Relaxed structures from a DFT study of the reaction BCl3(g) → BCl2* + Cl* (dissociative adsorption) at the two atoms of one dimer (bare Ge and bare Ge) on otherwise H-covered Si(001)-2×1

They can include metastable forms and reference structures, such as a clean host or a free molecule. Learned potentials proposed many of the starting structures, and made any amorphous part.

A slab (BCl3Ge2H46Si110), relaxed in r2SCAN+rVV10 with the first 64 atoms held:
162
Lattice="15.3748 0 0 0 15.3748 0 0 0 27.5" pbc="T T F"
H 1.922 0.789 6
H 5.766 0.789 6
H 9.609 0.789 6
H 13.453 0.789 6
H 1.922 3.055 6
H 5.766 3.055 6
H 9.609 3.055 6
H 13.453 3.055 6
H 1.922 4.633 6
H 5.766 4.633 6
H 9.609 4.633 6
H 13.453 4.633 6
H 1.922 6.899 6
H 5.766 6.899 6
H 9.609 6.899 6
H 13.453 6.899 6
H 1.922 8.476 6
H 5.766 8.476 6
H 9.609 8.476 6
H 13.453 8.476 6
H 1.922 10.742 6
H 5.766 10.742 6
H 9.609 10.742 6
H 13.453 10.742 6
H 1.922 12.32 6
H 5.766 12.32 6
H 9.609 12.32 6
H 13.453 12.32 6
H 1.922 14.586 6
H 5.766 14.586 6
H 9.609 14.586 6
H 13.453 14.586 6
Si 1.922 1.922 6.968
Si 5.766 1.922 6.968
Si 9.609 1.922 6.968
Si 13.453 1.922 6.968
Si 1.922 5.766 6.968
Si 5.766 5.766 6.968
Si 9.609 5.766 6.968
Si 13.453 5.766 6.968
Si 1.922 9.609 6.968
Si 5.766 9.609 6.968
Si 9.609 9.609 6.968
Si 13.453 9.609 6.968
Si 1.922 13.453 6.968
Si 5.766 13.453 6.968
Si 9.609 13.453 6.968
Si 13.453 13.453 6.968
Si 0 1.922 8.327
Si 3.844 1.922 8.327
Si 7.687 1.922 8.327
Si 11.531 1.922 8.327
Si 0 5.766 8.327
Si 3.844 5.766 8.327
Si 7.687 5.766 8.327
Si 11.531 5.766 8.327
Si 0 9.609 8.327
Si 3.844 9.609 8.327
Si 7.687 9.609 8.327
Si 11.531 9.609 8.327
Si 0 13.453 8.327
Si 3.844 13.453 8.327
Si 7.687 13.453 8.327
Si 11.531 13.453 8.327
Si 3.874 0 9.68
Si 7.655 0 9.681
Si 11.571 0 9.679
Si 15.343 0 9.684
Si 3.875 3.844 9.683
Si 7.654 3.844 9.683
Si 11.564 3.845 9.684
Si 15.345 3.843 9.682
Si 3.878 7.687 9.688
Si 7.655 7.687 9.689
Si 11.557 7.687 9.691
Si 15.34 7.687 9.687
Si 3.875 11.531 9.683
Si 7.654 11.531 9.683
Si 11.564 11.53 9.684
Si 15.345 11.532 9.682
Si 9.617 0 10.943
Si 1.923 0 10.959
Si 1.922 3.844 10.959
Si 9.608 3.845 10.958
Si 1.921 7.687 10.96
Si 9.604 7.687 10.976
Si 1.922 11.531 10.959
Si 9.608 11.529 10.958
Si 5.762 0 11.117
Si 13.456 0 11.126
Si 5.763 3.843 11.123
Si 13.457 3.839 11.121
Si 5.768 7.687 11.134
Si 13.448 7.687 11.131
Si 5.763 11.531 11.123
Si 13.457 11.536 11.121
Si 1.923 1.922 12.275
Si 9.617 1.916 12.26
Si 1.92 5.766 12.277
Si 9.595 5.759 12.291
Si 1.92 9.609 12.277
Si 9.595 9.615 12.291
Si 1.923 13.453 12.275
Si 9.617 13.458 12.26
Si 5.761 1.919 12.518
Si 13.456 1.921 12.528
Si 5.761 5.76 12.533
Si 13.463 5.757 12.524
Si 5.761 9.615 12.532
Si 13.463 9.618 12.524
Si 5.761 13.456 12.518
Si 13.456 13.454 12.528
Si 7.8 1.907 13.737
Si 7.8 13.467 13.737
Si 0.112 1.922 13.769
Si 3.736 1.922 13.768
Si 11.422 1.915 13.763
Si 7.782 5.729 13.791
Si 11.432 5.704 13.756
Si 0.112 5.765 13.775
Si 3.731 5.765 13.771
Si 0.112 9.61 13.775
Si 3.731 9.61 13.771
Si 7.781 9.646 13.791
Si 11.431 9.671 13.755
Si 0.112 13.453 13.769
Si 3.736 13.453 13.768
Si 11.422 13.46 13.763
Ge 10.826 7.687 14.948
Si 0.72 0 14.988
Si 3.128 0 14.987
Si 8.403 0 14.971
Si 10.81 0 14.983
Si 0.719 3.841 14.992
Si 3.127 3.842 14.99
Si 8.395 3.798 14.99
Si 10.803 3.815 15.006
Si 0.716 7.687 14.997
Si 3.126 7.687 14.991
Si 0.719 11.533 14.992
Si 3.127 11.533 14.99
Si 8.395 11.576 14.99
Si 10.804 11.559 15.005
Ge 8.308 7.688 15.065
H 0.184 0 16.382
H 3.665 0 16.38
H 7.855 0 16.36
H 11.343 0 16.377
H 7.838 3.717 16.367
H 0.183 3.839 16.385
H 3.666 3.842 16.382
H 11.349 3.822 16.393
H 0.183 7.687 16.39
H 3.669 7.688 16.382
H 0.183 11.535 16.385
H 3.666 11.533 16.382
H 11.35 11.552 16.393
H 7.839 11.657 16.368
Cl 11.643 7.689 16.987
B 7.99 7.686 17.091
Cl 7.929 6.185 17.975
Cl 7.891 9.184 17.975
